Relaxed structures from a DFT study of Al on Si's site at the 90° Shockley partial in Si (Fd-3m)

They can include metastable forms and reference structures, such as a clean host or a free molecule. Learned potentials proposed many of the starting structures, and made any amorphous part.

The defect in the dipole's cell (AlSi575, charge -1), relaxed in r2SCAN:
576
Lattice="18.8602 -18.9094 0.0129 21.0645 18.9094 -0.0214 0 0 15.3992" pbc="T T T"
Si 19.641 -16.149 0.02
Si 21.836 -15.361 0.01
Si 15.074 -12.993 0.017
Si 21.743 -13.011 0.008
Si 17.296 -12.198 0.021
Si 23.923 -12.161 0.01
Si 10.539 -9.865 0.011
Si 17.266 -9.832 0.022
Si 23.919 -9.817 0.003
Si 19.502 -9.062 0.003
Si 19.517 -6.697 0.021
Si 26.127 -6.7 0.001
Si 8.26 -5.886 0.01
Si 15.074 -5.899 0.01
Si 21.745 -5.906 0.012
Si 28.339 -5.933 0.022
Si 28.385 -3.588 0.03
Si 15.169 -3.53 0.003
Si 21.851 -3.546 0.011
Si 3.68 -2.758 0.02
Si 24.086 -2.755 0.002
Si 17.438 -2.741 -0.002
Si 17.736 -0.395 0.008
Si 1.082 0.398 0.03
Si 19.977 0.401 -0.006
Si 20.259 2.75 0.005
Si 34.018 2.707 0.014
Si 7.34 2.789 0.002
Si 13.744 2.895 0.017
Si 29.331 3.43 0.046
Si 22.509 3.544 0.005
Si 15.953 3.608 0.007
Si 36.227 3.551 0.006
Si 29.361 5.828 0.021
Si 16.015 5.943 0.01
Si 22.617 5.903 0.004
Si 31.607 6.642 -0.001
Si 18.226 6.712 0.004
Si 24.861 6.677 0.007
Si 24.891 9.044 0.003
Si 11.645 9.063 -0.009
Si 18.248 9.058 0.006
Si 13.849 9.827 0.026
Si 20.456 9.85 -0.001
Si 27.126 9.827 0.014
Si 20.421 12.205 -0.003
Si 27.103 12.202 0.002
Si 16.02 12.941 -0.011
Si 22.63 12.995 -0.005
Si 22.536 15.354 -0.007
Si 18.104 16.135 -0.011
Si 3.349 -0.399 0.081
Si 7.631 0.426 0.072
Si 13.826 12.159 0.058
Si 30.597 -2.855 0.157
Si 13.35 0.613 0.263
Si 31.136 -0.611 0.661
Si 11.136 0.616 1.255
Si 33.339 -0.609 1.66
Si 11.722 -3.426 1.806
Si 10.579 2.867 1.76
Si 16.325 -16.145 1.944
Si 18.525 -15.336 1.945
Si 18.427 -12.979 1.945
Si 25.022 -12.958 1.924
Si 13.895 -12.255 1.939
Si 20.643 -12.203 1.917
Si 13.878 -9.86 1.917
Si 20.625 -9.863 1.891
Si 27.187 -9.819 1.908
Si 16.111 -9.072 1.943
Si 22.813 -9.053 1.915
Si 29.404 -9.096 1.927
Si 9.429 -9.043 1.943
Si 29.399 -6.776 1.933
Si 16.174 -6.691 1.943
Si 22.828 -6.698 1.938
Si 9.436 -6.638 1.93
Si 18.417 -5.884 1.942
Si 25.043 -5.913 1.925
Si 11.689 -5.826 1.87
Si 25.14 -3.559 1.929
Si 4.834 -3.536 1.949
Si 18.51 -3.53 1.927
Si 33.748 -2.898 1.927
Si 14.06 -2.702 1.909
Si 20.768 -2.75 1.931
Si 21.046 -0.399 1.912
Si 27.612 -0.43 1.884
Si 23.318 0.391 1.864
Si 37.709 0.404 1.915
Si 23.62 2.74 1.918
Si 4.075 2.759 1.934
Si 16.966 2.758 1.937
Si 32.731 3.384 1.93
Si 19.193 3.548 1.933
Si 25.914 3.49 1.915
Si 6.226 3.608 1.905
Si 12.712 3.731 1.922
Si 32.721 5.8 1.92
Si 19.297 5.902 1.929
Si 25.988 5.867 1.921
Si 12.735 6.038 1.931
Si 14.949 6.741 1.935
Si 21.521 6.698 1.928
Si 8.34 6.768 1.862
Si 28.265 9.028 1.938
Si 14.954 9.068 1.946
Si 21.555 9.058 1.927
Si 17.153 9.849 1.93
Si 23.78 9.846 1.926
Si 17.117 12.192 1.928
Si 23.755 12.21 1.924
Si 19.309 12.989 1.923
Si 25.979 13.007 1.927
Si 19.211 15.34 1.915
Si 21.396 16.144 1.916
Si 21.081 18.503 1.927
Si 31.591 -6.011 2.021
Si 27.356 -2.787 1.957
Si 7.058 -2.708 1.957
Si 14.531 -0.373 2.009
Si 4.48 0.413 2.001
Si 16.748 0.405 1.961
Si 30.383 2.644 2.031
Si 28.25 6.628 1.96
Si 31.574 -3.687 2.09
Si 6.792 -0.341 2.107
Si 29.809 0.338 2.322
Si 11.235 -0.342 3.463
Si 34.246 0.33 3.678
Si 9.468 3.684 3.695
Si 26.082 -9.072 3.839
Si 12.775 -9.034 3.847
Si 26.089 -6.744 3.85
Si 12.796 -6.633 3.825
Si 24.083 -2.746 3.848
Si 10.661 -2.65 3.754
Si 24.301 -0.396 3.824
Si 36.564 -0.417 3.784
Si 1.103 0.408 3.846
Si 26.516 0.374 3.776
Si 33.979 2.693 3.828
Si 13.685 2.783 3.828
Si 22.523 3.54 3.845
Si 36.199 3.52 3.836
Si 22.628 5.904 3.847
Si 9.449 6.009 3.764
Si 24.875 6.682 3.844
Si 24.909 9.059 3.846
Si 20.413 12.195 3.848
Si 27.147 12.251 3.847
Si 22.62 12.985 3.846
Si 22.518 15.341 3.841
Si 18.107 16.146 3.838
Si 19.648 -16.142 3.869
Si 21.833 -15.336 3.87
Si 15.058 -13.029 3.859
Si 21.728 -12.985 3.862
Si 17.265 -12.215 3.862
Si 23.922 -12.192 3.858
Si 10.547 -9.871 3.863
Si 17.205 -9.866 3.859
Si 23.881 -9.848 3.856
Al 19.486 -9.061 3.86
Si 19.527 -6.642 3.857
Si 28.304 -6.042 3.854
Si 15.059 -5.873 3.864
Si 21.743 -5.88 3.856
Si 8.323 -5.805 3.864
Si 28.329 -3.734 3.864
Si 34.816 -3.611 3.88
Si 15.13 -3.495 3.87
Si 21.864 -3.535 3.852
Si 8.311 -3.39 3.854
Si 3.655 -2.767 3.864
Si 17.424 -2.74 3.867
Si 3.334 -0.407 3.87
Si 17.723 -0.392 3.921
Si 13.432 0.425 3.901
Si 19.995 0.397 3.872
Si 20.272 2.748 3.855
Si 26.988 2.7 3.877
Si 7.294 2.892 3.857
Si 15.902 3.556 3.857
Si 29.357 5.821 3.916
Si 15.992 5.908 3.859
Si 31.608 6.634 3.855
Si 18.208 6.69 3.853
Si 11.641 6.774 3.852
Si 18.237 9.04 3.85
Si 11.639 9.093 3.859
Si 13.856 9.817 3.878
Si 20.445 9.839 3.852
Si 27.149 9.858 3.855
Si 13.84 12.14 3.91
Si 16.018 12.957 3.862
Si 30.463 -2.871 4.025
Si 29.324 3.422 3.979
Si 7.704 0.602 4.123
Si 29.907 -0.62 4.53
Si 9.908 0.607 5.124
Si 27.693 -0.616 5.522
Si 10.445 2.851 5.628
Si 11.712 -3.436 5.739
Si 33.412 -0.433 5.715
Si 37.696 0.396 5.704
Si 8.355 6.748 5.714
Si 21.102 18.51 5.742
Si 16.3 -16.155 5.785
Si 18.507 -15.349 5.792
Si 18.416 -12.99 5.784
Si 25.02 -12.943 5.796
Si 13.939 -12.207 5.782
Si 20.634 -12.215 5.809
Si 20.613 -9.876 5.83
Si 13.899 -9.828 5.784
Si 27.194 -9.828 5.759
Si 16.128 -9.058 5.778
Si 22.8 -9.071 5.799
Si 29.399 -9.066 5.793
Si 9.427 -9.049 5.79
Si 16.189 -6.686 5.776
Si 22.81 -6.72 5.776
Si 29.395 -6.743 5.802
Si 9.435 -6.648 5.786
Si 31.6 -6.002 5.843
Si 18.429 -5.881 5.776
Si 25.02 -5.947 5.775
Si 11.683 -5.834 5.763
Si 4.818 -3.553 5.78
Si 25.088 -3.611 5.777
Si 18.524 -3.532 5.793
Si 27.297 -2.898 5.769
Si 33.703 -2.795 5.785
Si 7.028 -2.71 5.771
Si 14.02 -2.696 5.818
Si 20.781 -2.749 5.778
Si 21.063 -0.401 5.792
Si 4.319 0.407 5.821
Si 16.589 0.411 5.846
Si 23.302 0.404 5.772
Si 4.079 2.771 5.782
Si 16.954 2.752 5.784
Si 23.599 2.753 5.781
Si 19.189 3.54 5.776
Si 25.874 3.527 5.781
Si 32.856 3.506 5.787
Si 6.235 3.63 5.801
Si 12.658 3.584 5.754
Si 12.703 5.93 5.762
Si 19.295 5.899 5.777
Si 25.972 5.892 5.78
Si 32.784 5.88 5.776
Si 14.915 6.697 5.784
Si 21.523 6.688 5.773
Si 28.228 6.663 5.81
Si 14.937 9.037 5.799
Si 21.555 9.049 5.773
Si 28.256 9.048 5.787
Si 17.144 9.818 5.776
Si 23.78 9.833 5.772
Si 17.12 12.159 5.772
Si 23.75 12.198 5.768
Si 19.305 12.989 5.771
Si 25.972 12.992 5.77
Si 19.215 15.346 5.766
Si 21.403 16.147 5.766
Si 31.578 -3.679 5.898
Si 6.527 -0.376 5.883
Si 14.267 -0.334 5.947
Si 30.634 2.677 5.89
Si 31.228 0.369 6.176
Si 9.814 -0.375 7.309
Si 26.775 0.329 7.538
Si 10.409 -2.683 7.596
Si 24.452 -0.413 7.639
Si 34.517 0.372 7.601
Si 9.465 3.676 7.587
Si 9.441 5.999 7.641
Si 19.641 -16.149 7.717
Si 21.836 -15.361 7.728
Si 15.074 -12.993 7.713
Si 21.743 -13.011 7.72
Si 17.296 -12.198 7.713
Si 23.923 -12.161 7.714
Si 10.538 -9.866 7.722
Si 17.267 -9.832 7.704
Si 23.918 -9.817 7.713
Si 12.769 -9.054 7.704
Si 19.502 -9.062 7.72
Si 26.12 -9.04 7.694
Si 12.815 -6.668 7.676
Si 19.517 -6.697 7.702
Si 26.127 -6.699 7.699
Si 8.26 -5.886 7.709
Si 15.074 -5.899 7.7
Si 21.745 -5.906 7.704
Si 28.339 -5.933 7.723
Si 28.385 -3.587 7.73
Si 34.808 -3.633 7.685
Si 8.186 -3.512 7.698
Si 15.169 -3.531 7.706
Si 21.851 -3.546 7.707
Si 3.68 -2.758 7.719
Si 24.086 -2.755 7.699
Si 17.438 -2.74 7.712
Si 17.736 -0.395 7.719
Si 36.726 -0.41 7.663
Si 1.082 0.397 7.729
Si 19.977 0.401 7.696
Si 20.259 2.75 7.707
Si 27.024 2.691 7.667
Si 34.017 2.706 7.713
Si 7.34 2.79 7.701
Si 13.744 2.895 7.716
Si 29.331 3.43 7.747
Si 22.509 3.544 7.706
Si 15.953 3.608 7.707
Si 36.227 3.551 7.704
Si 29.36 5.827 7.722
Si 16.015 5.943 7.709
Si 22.617 5.903 7.704
Si 31.607 6.642 7.7
Si 11.646 6.741 7.682
Si 18.226 6.712 7.702
Si 24.861 6.677 7.707
Si 24.891 9.044 7.703
Si 11.645 9.063 7.689
Si 18.248 9.058 7.704
Si 13.849 9.827 7.724
Si 20.456 9.85 7.698
Si 27.126 9.827 7.714
Si 20.421 12.205 7.696
Si 27.103 12.202 7.701
Si 16.02 12.942 7.689
Si 22.63 12.995 7.694
Si 22.536 15.354 7.692
Si 18.104 16.135 7.689
Si 3.349 -0.399 7.781
Si 7.631 0.426 7.771
Si 13.826 12.16 7.757
Si 30.597 -2.854 7.858
Si 13.35 0.613 7.962
Si 31.136 -0.611 8.362
Si 11.136 0.616 8.953
Si 33.34 -0.605 9.361
Si 11.72 -3.425 9.506
Si 10.58 2.867 9.458
Si 16.326 -16.144 9.641
Si 18.528 -15.342 9.643
Si 18.425 -12.985 9.636
Si 25.026 -12.96 9.623
Si 13.899 -12.254 9.637
Si 20.634 -12.198 9.636
Si 13.893 -9.861 9.629
Si 20.594 -9.839 9.641
Si 27.198 -9.82 9.611
Si 16.136 -9.065 9.634
Si 29.413 -9.096 9.629
Si 9.423 -9.043 9.646
Si 22.808 -9.045 9.633
Si 29.401 -6.776 9.633
Si 16.169 -6.687 9.639
Si 22.832 -6.694 9.63
Si 9.435 -6.638 9.63
Si 18.418 -5.909 9.631
Si 25.048 -5.912 9.625
Si 11.688 -5.825 9.569
Si 25.139 -3.56 9.627
Si 4.834 -3.537 9.648
Si 18.517 -3.543 9.639
Si 33.748 -2.895 9.628
Si 20.769 -2.753 9.629
Si 14.058 -2.701 9.608
Si 21.045 -0.401 9.613
Si 27.611 -0.43 9.584
Si 23.317 0.388 9.563
Si 37.71 0.405 9.614
Si 4.08 2.75 9.638
Si 23.619 2.738 9.618
Si 16.965 2.763 9.639
Si 32.734 3.386 9.63
Si 19.193 3.549 9.634
Si 25.913 3.488 9.615
Si 6.228 3.606 9.606
Si 12.713 3.731 9.62
Si 32.722 5.801 9.621
Si 19.296 5.904 9.629
Si 25.987 5.865 9.621
Si 12.736 6.038 9.63
Si 14.95 6.742 9.633
Si 21.521 6.698 9.628
Si 8.344 6.766 9.563
Si 28.261 9.027 9.64
Si 14.956 9.069 9.644
Si 21.554 9.058 9.626
Si 17.155 9.85 9.628
Si 23.778 9.845 9.625
Si 17.118 12.192 9.627
Si 23.754 12.21 9.623
Si 19.309 12.99 9.622
Si 25.978 13.006 9.626
Si 19.211 15.34 9.614
Si 21.397 16.143 9.615
Si 21.082 18.502 9.626
Si 31.593 -6.01 9.721
Si 27.356 -2.787 9.657
Si 7.058 -2.71 9.656
Si 14.53 -0.372 9.71
Si 4.483 0.406 9.703
Si 16.745 0.411 9.665
Si 30.384 2.645 9.731
Si 28.248 6.627 9.66
Si 31.575 -3.686 9.79
Si 6.795 -0.344 9.807
Si 29.808 0.338 10.022
Si 11.234 -0.342 11.162
Si 34.253 0.338 11.378
Si 9.471 3.682 11.395
Si 26.092 -9.072 11.539
Si 12.777 -9.033 11.547
Si 26.093 -6.743 11.55
Si 12.794 -6.633 11.525
Si 24.074 -2.762 11.548
Si 10.659 -2.649 11.454
Si 24.293 -0.407 11.524
Si 36.566 -0.415 11.484
Si 1.104 0.404 11.546
Si 26.511 0.368 11.475
Si 33.988 2.705 11.528
Si 13.685 2.785 11.527
Si 22.523 3.539 11.544
Si 36.212 3.534 11.536
Si 22.627 5.903 11.547
Si 9.453 6.007 11.464
Si 24.874 6.682 11.543
Si 24.905 9.058 11.545
Si 20.412 12.195 11.548
Si 27.145 12.25 11.546
Si 22.619 12.984 11.546
Si 22.518 15.34 11.54
Si 18.109 16.147 11.538
Si 19.649 -16.146 11.569
Si 21.836 -15.344 11.57
Si 15.067 -13.008 11.558
Si 21.734 -12.993 11.562
Si 17.291 -12.212 11.561
Si 23.927 -12.195 11.557
Si 10.546 -9.871 11.563
Si 23.891 -9.85 11.556
Si 17.263 -9.846 11.559
Si 19.491 -9.062 11.558
Si 19.519 -6.701 11.556
Si 28.307 -6.041 11.554
Si 15.058 -5.872 11.563
Si 21.745 -5.908 11.556
Si 8.322 -5.806 11.564
Si 28.33 -3.734 11.563
Si 21.847 -3.552 11.552
Si 34.818 -3.609 11.579
Si 15.129 -3.494 11.569
Si 8.311 -3.391 11.554
Si 3.655 -2.772 11.564
Si 17.423 -2.742 11.566
Si 3.335 -0.413 11.57
Si 17.722 -0.392 11.622
Si 13.43 0.427 11.6
Si 19.995 0.397 11.572
Si 20.271 2.748 11.555
Si 26.984 2.696 11.576
Si 7.298 2.89 11.556
Si 15.9 3.562 11.557
Si 29.355 5.82 11.615
Si 15.991 5.912 11.559
Si 31.608 6.633 11.554
Si 18.208 6.691 11.552
Si 11.645 6.773 11.551
Si 18.237 9.04 11.55
Si 11.649 9.093 11.558
Si 13.863 9.818 11.577
Si 20.445 9.839 11.551
Si 27.143 9.858 11.554
Si 13.842 12.141 11.61
Si 16.02 12.958 11.562
Si 30.464 -2.871 11.725
Si 29.322 3.42 11.679
Si 7.706 0.6 11.823
Si 29.907 -0.62 12.23
Si 9.909 0.606 12.825
Si 27.693 -0.617 13.222
Si 10.446 2.851 13.328
Si 11.71 -3.435 13.438
Si 33.414 -0.43 13.413
Si 37.697 0.397 13.404
Si 8.359 6.747 13.413
Si 21.103 18.51 13.442
Si 16.301 -16.153 13.487
Si 18.51 -15.354 13.492
Si 18.415 -12.995 13.492
Si 25.024 -12.946 13.496
Si 13.942 -12.206 13.484
Si 20.626 -12.208 13.489
Si 13.915 -9.829 13.471
Si 20.583 -9.849 13.478
Si 27.206 -9.829 13.454
Si 16.154 -9.051 13.487
Si 22.796 -9.063 13.481
Si 29.408 -9.065 13.49
Si 9.422 -9.049 13.486
Si 16.183 -6.682 13.48
Si 22.814 -6.716 13.484
Si 29.398 -6.743 13.501
Si 9.433 -6.648 13.485
Si 31.602 -6.001 13.543
Si 18.429 -5.908 13.486
Si 25.025 -5.947 13.476
Si 11.682 -5.833 13.463
Si 4.818 -3.554 13.481
Si 25.087 -3.611 13.478
Si 18.531 -3.547 13.48
Si 27.297 -2.899 13.468
Si 20.782 -2.753 13.48
Si 33.704 -2.793 13.483
Si 7.028 -2.713 13.471
Si 14.018 -2.696 13.517
Si 21.063 -0.403 13.49
Si 4.322 0.399 13.519
Si 16.587 0.416 13.541
Si 23.302 0.401 13.472
Si 4.084 2.761 13.478
Si 16.952 2.756 13.482
Si 23.599 2.751 13.48
Si 19.189 3.542 13.476
Si 25.873 3.525 13.48
Si 32.859 3.508 13.486
Si 6.238 3.628 13.499
Si 12.659 3.585 13.454
Si 12.704 5.93 13.463
Si 19.294 5.9 13.476
Si 25.971 5.891 13.479
Si 32.785 5.881 13.475
Si 14.915 6.699 13.485
Si 21.522 6.689 13.473
Si 28.226 6.662 13.509
Si 14.939 9.038 13.501
Si 21.554 9.049 13.473
Si 28.252 9.048 13.485
Si 17.146 9.818 13.477
Si 23.778 9.833 13.472
Si 17.121 12.159 13.472
Si 23.749 12.198 13.468
Si 19.305 12.989 13.471
Si 25.971 12.991 13.47
Si 19.215 15.346 13.465
Si 21.403 16.147 13.466
Si 31.579 -3.678 13.597
Si 6.53 -0.379 13.583
Si 14.266 -0.333 13.645
Si 30.635 2.678 13.588
Si 31.229 0.37 13.875
Si 9.815 -0.375 15.01
Si 26.775 0.329 15.238
Si 10.409 -2.683 15.297
Si 24.452 -0.413 15.34
Si 34.517 0.372 15.301
Si 9.465 3.675 15.287
Si 9.441 5.998 15.341
Si 12.77 -9.054 15.391
Si 26.121 -9.04 15.376
Si 12.815 -6.668 15.373
Si 34.808 -3.633 15.383
Si 8.186 -3.512 15.398
Si 36.726 -0.41 15.362
Si 27.024 2.691 15.366
Si 11.646 6.741 15.382
